Relaxed structures: P-3m1 MgCl2(0001) on R-3m CsICl2(11-20)

12 cells of MgCl2(0001) on 3 of CsICl2(11-20), with [1-210] along [1-100]; the film is strained by −0.4% and −2.2% in the plane and +2.0% along its normal. The learned potential PET-MAD placed the film on the substrate, for up to three pairs of terminations. DFT then relaxed up to 6 Å on each side of the interface, with the rest of the substrate held and the rest of the film rigid, and the same atoms of each slab alone.

The interface (132 Cl, 18 Cs, 18 I and 48 Mg atoms), relaxed in r2SCAN+rVV10:
216
Lattice="-7.1444 8.1012 0 -9.1862 -8.1012 0 0 0 53.76" pbc="T T F"
Cl -10.083 -6.315 7.029
Cl -10.002 -1.8 7.033
Cl -4.559 -1.8 7.033
I -13.617 -0.004 6.986
I -8.173 -0.004 6.986
I -2.73 -0.004 6.986
Cl -11.784 1.787 7.029
Cl -6.341 1.787 7.029
Cl -6.26 6.301 7.033
Cs -7.317 -4.053 7.337
Cs -9.018 4.049 7.337
Cs -3.574 4.049 7.337
Cs -10.897 -0.004 10.221
Cs -5.453 -0.004 10.221
Cs -0.01 -0.004 10.221
I -10.042 -4.054 10.318
I -4.598 -4.054 10.318
Cl -13.585 -2.345 10.312
Cl -8.142 -2.345 10.312
Cl -2.698 -2.345 10.312
Cl -13.643 2.339 10.318
Cl -8.199 2.339 10.318
Cl -2.756 2.339 10.318
I -6.299 4.047 10.318
Cl -9.994 -6.413 13.431
Cs -7.315 -4.051 13.431
Cl -10.079 -1.688 13.431
Cl -4.636 -1.688 13.431
I -13.609 0 13.431
I -8.165 0 13.431
I -2.722 0 13.431
Cl -11.695 1.688 13.431
Cl -6.251 1.688 13.431
Cs -9.016 4.051 13.431
Cs -3.572 4.051 13.431
Cl -6.336 6.413 13.431
Cl -6.507 -5.738 16.549
I -10.037 -4.051 16.549
I -4.593 -4.051 16.549
Cl -13.566 -2.363 16.549
Cl -8.123 -2.363 16.549
Cl -2.679 -2.363 16.549
Cs -10.887 0 16.549
Cs -5.444 0 16.549
Cs 0 0 16.549
Cl -8.208 2.363 16.549
Cl -2.764 2.363 16.549
I -6.294 4.051 16.549
Cl -10.069 -1.697 19.619
I -8.155 -0.002 19.616
Cl -6.244 1.691 19.627
Cl -9.986 -6.408 19.684
Cs -12.746 -4.052 19.736
Cs -7.301 -4.058 19.723
Cl -4.622 -1.699 19.682
I -13.61 -0.005 19.665
I -2.71 -0.002 19.68
Cl -11.698 1.694 19.66
Cs -9.025 4.049 19.729
Cl -6.332 6.401 19.676
Cs -10.888 -0.04 22.626
Cs -5.408 0.037 22.666
Cs -7.136 8.088 22.718
I -9.979 -3.988 22.846
Cl -8.118 -2.23 22.757
Cl -8.175 2.239 22.767
I -6.308 3.991 22.816
Cl -13.655 -2.324 22.891
Cl -2.753 -2.277 22.931
Cl -13.569 2.239 22.89
Cl -2.631 2.327 22.917
I -11.735 4.034 22.917
Cl -9.771 -5.29 26.326
Cl -6.3 -4.591 26.314
Cl -12.148 -2.572 26.3
Cl -8.676 -1.889 26.306
Cl -5.181 -1.215 26.281
Cl -1.679 -0.539 26.292
Cl -14.541 0.128 26.296
Cl -11.046 0.806 26.28
Cl -7.55 1.478 26.308
Cl -4.086 2.155 26.305
Cl -9.925 4.177 26.306
Cl -6.457 4.883 26.351
Mg -7.818 -5.942 27.701
Mg -10.204 -3.249 27.688
Mg -6.722 -2.578 27.682
Mg -3.219 -1.908 27.669
Mg -12.58 -0.558 27.684
Mg -9.085 0.126 27.695
Mg -5.607 0.81 27.705
Mg -2.125 1.48 27.692
Mg -11.48 2.845 27.671
Mg -7.99 3.508 27.7
Mg -4.502 4.183 27.692
Mg -6.881 6.883 27.729
Cl -9.352 -7.301 29.094
Cl -11.741 -4.601 29.083
Cl -8.254 -3.92 29.09
Cl -4.762 -3.24 29.07
Cl -14.102 -1.892 29.097
Cl -10.629 -1.219 29.078
Cl -7.133 -0.557 29.082
Cl -3.65 0.113 29.07
Cl -13 1.471 29.066
Cl -9.532 2.145 29.073
Cl -6.038 2.828 29.094
Cl -8.431 5.533 29.097
Cl -9.796 -5.291 32.188
Cl -6.308 -4.616 32.188
Cl -12.177 -2.591 32.188
Cl -8.69 -1.916 32.188
Cl -5.203 -1.241 32.188
Cl -1.715 -0.566 32.188
Cl -14.559 0.11 32.188
Cl -11.071 0.785 32.188
Cl -7.584 1.46 32.188
Cl -4.097 2.135 32.188
Cl -9.966 4.16 32.188
Cl -6.478 4.835 32.188
Mg -7.844 -5.97 33.578
Mg -10.225 -3.269 33.578
Mg -6.738 -2.594 33.578
Mg -3.25 -1.919 33.578
Mg -12.606 -0.569 33.578
Mg -9.119 0.106 33.578
Mg -5.632 0.781 33.578
Mg -2.145 1.456 33.578
Mg -11.501 2.807 33.578
Mg -8.013 3.482 33.578
Mg -4.526 4.157 33.578
Mg -6.908 6.857 33.578
Cl -9.379 -7.324 34.965
Cl -11.761 -4.624 34.965
Cl -8.273 -3.949 34.965
Cl -4.786 -3.273 34.965
Cl -14.142 -1.923 34.965
Cl -10.655 -1.248 34.965
Cl -7.168 -0.573 34.965
Cl -3.68 0.102 34.965
Cl -13.036 1.452 34.965
Cl -9.549 2.127 34.965
Cl -6.062 2.803 34.965
Cl -8.443 5.503 34.965
Cl -9.796 -5.291 38.15
Cl -6.308 -4.616 38.15
Cl -12.177 -2.591 38.15
Cl -8.69 -1.916 38.15
Cl -5.203 -1.241 38.15
Cl -1.715 -0.566 38.15
Cl -14.559 0.11 38.15
Cl -11.071 0.785 38.15
Cl -7.584 1.46 38.15
Cl -4.097 2.135 38.15
Cl -9.966 4.16 38.15
Cl -6.478 4.835 38.15
Mg -7.844 -5.97 39.541
Mg -10.225 -3.269 39.541
Mg -6.738 -2.594 39.541
Mg -3.25 -1.919 39.541
Mg -12.606 -0.569 39.541
Mg -9.119 0.106 39.541
Mg -5.632 0.781 39.541
Mg -2.145 1.456 39.541
Mg -11.501 2.807 39.541
Mg -8.013 3.482 39.541
Mg -4.526 4.157 39.541
Mg -6.908 6.857 39.541
Cl -9.379 -7.324 40.928
Cl -11.761 -4.624 40.928
Cl -8.273 -3.949 40.928
Cl -4.786 -3.273 40.928
Cl -14.142 -1.923 40.928
Cl -10.655 -1.248 40.928
Cl -7.168 -0.573 40.928
Cl -3.68 0.102 40.928
Cl -13.036 1.452 40.928
Cl -9.549 2.127 40.928
Cl -6.062 2.803 40.928
Cl -8.443 5.503 40.928
Cl -9.824 -5.312 44.02
Cl -6.336 -4.637 44.02
Cl -12.205 -2.612 44.02
Cl -8.718 -1.937 44.02
Cl -5.23 -1.262 44.02
Cl -1.743 -0.587 44.02
Cl -14.587 0.088 44.02
Cl -11.099 0.763 44.02
Cl -7.612 1.439 44.02
Cl -4.125 2.114 44.02
Cl -9.993 4.139 44.02
Cl -6.506 4.814 44.02
Mg -7.872 -5.99 45.406
Mg -10.254 -3.289 45.406
Mg -6.767 -2.614 45.406
Mg -3.279 -1.939 45.406
Mg -12.635 -0.589 45.406
Mg -9.148 0.086 45.406
Mg -5.661 0.761 45.406
Mg -2.173 1.436 45.406
Mg -11.529 2.787 45.406
Mg -8.042 3.462 45.406
Mg -4.555 4.137 45.406
Mg -6.936 6.837 45.406
Cl -9.406 -7.344 46.799
Cl -11.788 -4.644 46.799
Cl -8.3 -3.969 46.799
Cl -4.813 -3.294 46.799
Cl -14.169 -1.944 46.799
Cl -10.682 -1.269 46.799
Cl -7.194 -0.594 46.799
Cl -3.707 0.082 46.799
Cl -13.063 1.432 46.799
Cl -9.576 2.107 46.799
Cl -6.089 2.782 46.799
Cl -8.47 5.482 46.799

The strained slab of P-3m1 MgCl2(0001) alone (96 Cl and 48 Mg atoms), relaxed in r2SCAN+rVV10:
144
Lattice="-7.1444 8.1012 0 -9.1862 -8.1012 0 0 0 33.6" pbc="T T F"
Cl -9.77 -5.279 6.559
Cl -6.282 -4.604 6.559
Cl -12.151 -2.578 6.559
Cl -8.664 -1.903 6.559
Cl -5.177 -1.228 6.559
Cl -1.689 -0.553 6.559
Cl -14.533 0.122 6.559
Cl -11.045 0.797 6.559
Cl -7.558 1.472 6.559
Cl -4.071 2.147 6.559
Cl -9.939 4.173 6.559
Cl -6.452 4.848 6.559
Mg -7.818 -5.955 7.952
Mg -10.199 -3.255 7.952
Mg -6.712 -2.58 7.952
Mg -3.225 -1.905 7.952
Mg -12.581 -0.555 7.952
Mg -9.093 0.12 7.952
Mg -5.606 0.795 7.952
Mg -2.119 1.471 7.952
Mg -11.475 2.821 7.952
Mg -7.988 3.496 7.952
Mg -4.5 4.171 7.952
Mg -6.882 6.871 7.952
Cl -9.351 -7.311 9.335
Cl -11.732 -4.61 9.335
Cl -8.245 -3.935 9.335
Cl -4.758 -3.26 9.335
Cl -14.114 -1.91 9.335
Cl -10.627 -1.235 9.335
Cl -7.139 -0.56 9.335
Cl -3.652 0.115 9.335
Cl -13.008 1.466 9.335
Cl -9.521 2.141 9.335
Cl -6.033 2.816 9.335
Cl -8.415 5.516 9.335
Cl -9.796 -5.302 12.429
Cl -6.309 -4.627 12.429
Cl -12.178 -2.602 12.429
Cl -8.69 -1.927 12.429
Cl -5.203 -1.252 12.429
Cl -1.716 -0.576 12.429
Cl -14.559 0.099 12.429
Cl -11.072 0.774 12.429
Cl -7.585 1.449 12.429
Cl -4.097 2.124 12.429
Cl -9.966 4.149 12.429
Cl -6.479 4.824 12.429
Mg -7.844 -5.981 13.82
Mg -10.225 -3.28 13.82
Mg -6.738 -2.605 13.82
Mg -3.251 -1.93 13.82
Mg -12.607 -0.58 13.82
Mg -9.12 0.095 13.82
Mg -5.632 0.77 13.82
Mg -2.145 1.445 13.82
Mg -11.501 2.796 13.82
Mg -8.014 3.471 13.82
Mg -4.526 4.146 13.82
Mg -6.908 6.846 13.82
Cl -9.38 -7.335 15.207
Cl -11.761 -4.635 15.207
Cl -8.274 -3.959 15.207
Cl -4.787 -3.284 15.207
Cl -14.143 -1.934 15.207
Cl -10.655 -1.259 15.207
Cl -7.168 -0.584 15.207
Cl -3.681 0.091 15.207
Cl -13.037 1.441 15.207
Cl -9.549 2.116 15.207
Cl -6.062 2.792 15.207
Cl -8.444 5.492 15.207
Cl -9.796 -5.302 18.392
Cl -6.309 -4.627 18.392
Cl -12.178 -2.602 18.392
Cl -8.69 -1.927 18.392
Cl -5.203 -1.252 18.392
Cl -1.716 -0.576 18.392
Cl -14.559 0.099 18.392
Cl -11.072 0.774 18.392
Cl -7.585 1.449 18.392
Cl -4.097 2.124 18.392
Cl -9.966 4.149 18.392
Cl -6.479 4.824 18.392
Mg -7.844 -5.981 19.782
Mg -10.225 -3.28 19.782
Mg -6.738 -2.605 19.782
Mg -3.251 -1.93 19.782
Mg -12.607 -0.58 19.782
Mg -9.12 0.095 19.782
Mg -5.632 0.77 19.782
Mg -2.145 1.445 19.782
Mg -11.501 2.796 19.782
Mg -8.014 3.471 19.782
Mg -4.526 4.146 19.782
Mg -6.908 6.846 19.782
Cl -9.38 -7.335 21.17
Cl -11.761 -4.635 21.17
Cl -8.274 -3.959 21.17
Cl -4.787 -3.284 21.17
Cl -14.143 -1.934 21.17
Cl -10.655 -1.259 21.17
Cl -7.168 -0.584 21.17
Cl -3.681 0.091 21.17
Cl -13.037 1.441 21.17
Cl -9.549 2.116 21.17
Cl -6.062 2.792 21.17
Cl -8.444 5.492 21.17
Cl -9.824 -5.323 24.262
Cl -6.337 -4.648 24.262
Cl -12.206 -2.623 24.262
Cl -8.718 -1.948 24.262
Cl -5.231 -1.273 24.262
Cl -1.744 -0.598 24.262
Cl -14.587 0.077 24.262
Cl -11.1 0.753 24.262
Cl -7.612 1.428 24.262
Cl -4.125 2.103 24.262
Cl -9.994 4.128 24.262
Cl -6.507 4.803 24.262
Mg -7.873 -6 25.648
Mg -10.254 -3.3 25.648
Mg -6.767 -2.625 25.648
Mg -3.28 -1.95 25.648
Mg -12.636 -0.6 25.648
Mg -9.148 0.075 25.648
Mg -5.661 0.75 25.648
Mg -2.174 1.426 25.648
Mg -11.53 2.776 25.648
Mg -8.043 3.451 25.648
Mg -4.555 4.126 25.648
Mg -6.937 6.826 25.648
Cl -9.407 -7.355 27.041
Cl -11.788 -4.655 27.041
Cl -8.301 -3.98 27.041
Cl -4.814 -3.305 27.041
Cl -14.169 -1.955 27.041
Cl -10.682 -1.28 27.041
Cl -7.195 -0.604 27.041
Cl -3.708 0.071 27.041
Cl -13.064 1.421 27.041
Cl -9.576 2.096 27.041
Cl -6.089 2.771 27.041
Cl -8.471 5.471 27.041
